Relaxed structures from a DFT study of atomic C adsorbed on Ru(0001) precovered with 11.8 F per nm²

They can include metastable forms and reference structures, such as a clean host or a free molecule. Learned potentials proposed many of the starting structures, and made any amorphous part.

A slab (CF12Ru64), relaxed in rev-vdW-DF2 with the first 32 atoms held:
77
Lattice="10.8425 0 0 -5.4212 9.3898 0 0 0 22.5" pbc="T T F"
Ru 0 1.565 6
Ru 2.711 1.565 6
Ru 5.421 1.565 6
Ru 8.132 1.565 6
Ru -1.355 3.912 6
Ru 1.355 3.912 6
Ru 4.066 3.912 6
Ru 6.777 3.912 6
Ru -2.711 6.26 6
Ru 0 6.26 6
Ru 2.711 6.26 6
Ru 5.421 6.26 6
Ru -4.066 8.607 6
Ru -1.355 8.607 6
Ru 1.355 8.607 6
Ru 4.066 8.607 6
Ru 1.355 0.783 8.138
Ru 4.066 0.783 8.138
Ru 6.777 0.783 8.138
Ru 9.487 0.783 8.138
Ru 0 3.13 8.138
Ru 2.711 3.13 8.138
Ru 5.421 3.13 8.138
Ru 8.132 3.13 8.138
Ru -1.355 5.477 8.138
Ru 1.355 5.477 8.138
Ru 4.066 5.477 8.138
Ru 6.777 5.477 8.138
Ru -2.711 7.825 8.138
Ru 0 7.825 8.138
Ru 2.711 7.825 8.138
Ru 5.421 7.825 8.138
Ru 0.004 1.559 10.274
Ru 2.713 1.569 10.28
Ru 5.421 1.569 10.279
Ru 8.13 1.561 10.265
Ru -1.353 3.914 10.291
Ru 1.351 3.915 10.285
Ru 4.069 3.915 10.261
Ru 6.782 3.914 10.281
Ru -2.713 6.259 10.299
Ru 0.006 6.261 10.297
Ru 2.722 6.254 10.278
Ru 5.411 6.254 10.277
Ru -4.067 8.627 10.29
Ru -1.354 8.614 10.289
Ru 1.357 8.624 10.289
Ru 4.07 8.618 10.268
Ru 4.066 0.798 12.336
Ru 9.484 0.843 12.343
Ru 2.731 3.144 12.329
Ru 5.408 3.144 12.326
Ru 4.067 5.447 12.336
Ru -1.349 5.464 12.326
Ru 1.368 5.485 12.345
Ru -2.714 7.848 12.329
Ru 0.005 7.84 12.327
Ru 1.406 0.807 12.368
Ru 6.739 0.81 12.354
Ru 0.023 3.131 12.364
Ru 8.117 3.122 12.355
Ru 6.764 5.482 12.352
Ru 2.644 7.778 12.374
Ru 5.497 7.774 12.383
C 4.077 8.594 13.344
F 5.48 0.166 13.946
F 0.109 4.561 13.933
F 8.024 4.559 13.924
F -1.356 7.051 13.901
F 2.654 0.15 13.956
F 0.276 1.745 13.954
F 7.911 1.724 13.952
F 1.539 6.959 13.984
F 6.593 6.951 13.99
F 2.672 3.101 14.215
F 5.482 3.102 14.213
F 4.072 5.52 14.224

A slab (CF12Ru64), relaxed in rev-vdW-DF2 with the first 32 atoms held:
77
Lattice="10.8425 0 0 -5.4212 9.3898 0 0 0 22.5" pbc="T T F"
Ru 0 1.565 6
Ru 2.711 1.565 6
Ru 5.421 1.565 6
Ru 8.132 1.565 6
Ru -1.355 3.912 6
Ru 1.355 3.912 6
Ru 4.066 3.912 6
Ru 6.777 3.912 6
Ru -2.711 6.26 6
Ru 0 6.26 6
Ru 2.711 6.26 6
Ru 5.421 6.26 6
Ru -4.066 8.607 6
Ru -1.355 8.607 6
Ru 1.355 8.607 6
Ru 4.066 8.607 6
Ru 1.355 0.783 8.138
Ru 4.066 0.783 8.138
Ru 6.777 0.783 8.138
Ru 9.487 0.783 8.138
Ru 0 3.13 8.138
Ru 2.711 3.13 8.138
Ru 5.421 3.13 8.138
Ru 8.132 3.13 8.138
Ru -1.355 5.477 8.138
Ru 1.355 5.477 8.138
Ru 4.066 5.477 8.138
Ru 6.777 5.477 8.138
Ru -2.711 7.825 8.138
Ru 0 7.825 8.138
Ru 2.711 7.825 8.138
Ru 5.421 7.825 8.138
Ru -0.007 1.568 10.268
Ru 2.717 1.573 10.273
Ru 5.412 1.57 10.308
Ru 8.114 1.562 10.264
Ru -1.361 3.921 10.283
Ru 1.346 3.918 10.264
Ru 4.062 3.903 10.273
Ru 6.776 3.918 10.288
Ru -2.726 6.269 10.277
Ru -0.01 6.26 10.283
Ru 2.705 6.264 10.268
Ru 5.415 6.265 10.272
Ru -4.073 8.61 10.272
Ru -1.361 8.605 10.288
Ru 1.349 8.624 10.264
Ru 4.051 8.616 10.286
Ru 1.353 0.816 12.316
Ru 4.015 0.774 12.346
Ru -0.033 3.118 12.338
Ru 2.708 3.132 12.328
Ru 8.113 3.089 12.298
Ru 5.403 3.178 12.346
Ru -1.372 5.487 12.335
Ru 1.35 5.512 12.337
Ru 4.036 5.463 12.316
Ru 0.026 7.861 12.299
Ru 6.724 0.813 12.45
Ru 9.487 0.864 12.37
Ru 6.743 5.481 12.358
Ru 2.64 7.784 12.37
Ru 5.478 7.792 12.387
Ru -2.73 7.852 12.358
C 4.076 8.601 13.356
F 4.029 2.369 13.911
F 1.364 3.908 13.861
F -4.051 7.034 13.941
F 7.279 1.969 14.019
F -1.01 2.292 13.986
F 6.317 4.306 13.982
F 1.575 6.771 13.985
F -1.926 8.808 13.982
F 0.579 9.145 14.02
F 1.339 0.922 14.207
F 3.937 5.423 14.207
F -1.362 5.483 14.235

A slab (CF12Ru64), relaxed in rev-vdW-DF2 with the first 32 atoms held:
77
Lattice="10.8425 0 0 -5.4212 9.3898 0 0 0 22.5" pbc="T T F"
Ru 0 1.565 6
Ru 2.711 1.565 6
Ru 5.421 1.565 6
Ru 8.132 1.565 6
Ru -1.355 3.912 6
Ru 1.355 3.912 6
Ru 4.066 3.912 6
Ru 6.777 3.912 6
Ru -2.711 6.26 6
Ru 0 6.26 6
Ru 2.711 6.26 6
Ru 5.421 6.26 6
Ru -4.066 8.607 6
Ru -1.355 8.607 6
Ru 1.355 8.607 6
Ru 4.066 8.607 6
Ru 1.355 0.783 8.138
Ru 4.066 0.783 8.138
Ru 6.777 0.783 8.138
Ru 9.487 0.783 8.138
Ru 0 3.13 8.138
Ru 2.711 3.13 8.138
Ru 5.421 3.13 8.138
Ru 8.132 3.13 8.138
Ru -1.355 5.477 8.138
Ru 1.355 5.477 8.138
Ru 4.066 5.477 8.138
Ru 6.777 5.477 8.138
Ru -2.711 7.825 8.138
Ru 0 7.825 8.138
Ru 2.711 7.825 8.138
Ru 5.421 7.825 8.138
Ru 0.013 1.57 10.261
Ru 2.722 1.567 10.293
Ru 5.419 1.567 10.296
Ru 8.125 1.569 10.281
Ru -1.338 3.916 10.289
Ru 1.353 3.903 10.281
Ru 4.072 3.909 10.302
Ru 6.774 3.913 10.296
Ru 5.425 6.249 10.293
Ru -2.705 6.262 10.271
Ru 0.013 6.252 10.275
Ru 2.717 6.266 10.281
Ru -4.064 8.606 10.272
Ru -1.355 8.602 10.271
Ru 1.361 8.591 10.29
Ru 4.068 8.594 10.261
Ru 1.338 0.772 12.31
Ru 6.827 0.753 12.336
Ru 9.528 0.759 12.274
Ru 2.69 3.12 12.338
Ru 8.182 3.103 12.335
Ru 4.062 5.501 12.34
Ru 5.42 7.845 12.31
Ru -2.758 7.852 12.315
Ru 4.087 0.74 12.382
Ru -0.018 3.075 12.369
Ru 5.452 3.113 12.354
Ru 1.42 5.441 12.389
Ru -1.429 5.458 12.383
Ru 6.828 5.481 12.38
Ru -0.021 7.9 12.384
Ru 2.749 7.868 12.367
C 0.026 6.247 13.368
F 10.81 0.02 13.918
F 1.331 2.34 13.926
F 4.035 2.277 13.904
F 6.807 2.33 13.908
F 5.467 4.754 13.901
F 4.063 7.068 13.926
F -1.319 2.796 13.996
F 2.639 4.738 13.976
F -2.736 5.229 14.037
F -0.473 9.146 14.037
F 2.341 9.135 13.996
F -2.916 7.944 14.21

A slab (CF12Ru64), relaxed in rev-vdW-DF2 with the first 32 atoms held:
77
Lattice="10.8425 0 0 -5.4212 9.3898 0 0 0 22.5" pbc="T T F"
Ru 0 1.565 6
Ru 2.711 1.565 6
Ru 5.421 1.565 6
Ru 8.132 1.565 6
Ru -1.355 3.912 6
Ru 1.355 3.912 6
Ru 4.066 3.912 6
Ru 6.777 3.912 6
Ru -2.711 6.26 6
Ru 0 6.26 6
Ru 2.711 6.26 6
Ru 5.421 6.26 6
Ru -4.066 8.607 6
Ru -1.355 8.607 6
Ru 1.355 8.607 6
Ru 4.066 8.607 6
Ru 1.355 0.783 8.138
Ru 4.066 0.783 8.138
Ru 6.777 0.783 8.138
Ru 9.487 0.783 8.138
Ru 0 3.13 8.138
Ru 2.711 3.13 8.138
Ru 5.421 3.13 8.138
Ru 8.132 3.13 8.138
Ru -1.355 5.477 8.138
Ru 1.355 5.477 8.138
Ru 4.066 5.477 8.138
Ru 6.777 5.477 8.138
Ru -2.711 7.825 8.138
Ru 0 7.825 8.138
Ru 2.711 7.825 8.138
Ru 5.421 7.825 8.138
Ru 0.003 1.566 10.269
Ru 2.712 1.555 10.272
Ru 5.421 1.565 10.282
Ru 8.119 1.569 10.277
Ru -1.36 3.918 10.29
Ru 1.339 3.922 10.27
Ru 4.075 3.916 10.272
Ru 6.774 3.918 10.297
Ru -2.716 6.263 10.308
Ru -0.007 6.261 10.29
Ru 2.711 6.256 10.269
Ru 5.4 6.252 10.287
Ru -4.07 8.63 10.287
Ru -1.362 8.606 10.297
Ru 1.345 8.616 10.277
Ru 4.055 8.613 10.264
Ru 6.767 0.788 12.328
Ru 9.493 0.856 12.339
Ru 0.01 3.127 12.346
Ru 2.692 3.141 12.301
Ru -1.337 5.467 12.32
Ru 1.363 5.47 12.347
Ru 6.743 5.479 12.329
Ru 2.65 7.783 12.34
Ru -2.729 7.853 12.329
Ru 1.385 0.812 12.364
Ru 4.059 0.831 12.361
Ru 5.376 3.112 12.36
Ru 8.108 3.105 12.386
Ru 4.055 5.436 12.364
Ru 5.493 7.784 12.388
Ru 0.009 7.858 12.386
C 4.062 8.61 13.335
F 2.679 0.155 13.946
F 0.122 4.625 13.924
F 5.271 4.645 13.946
F 8.121 4.598 13.913
F -1.277 7.1 13.913
F 0.214 1.725 13.957
F 4.92 1.854 13.995
F 7.754 1.879 14.014
F 2.677 5.997 13.957
F 6.652 7.113 13.992
F 0.894 8.779 14.013
F 2.613 3.187 14.191
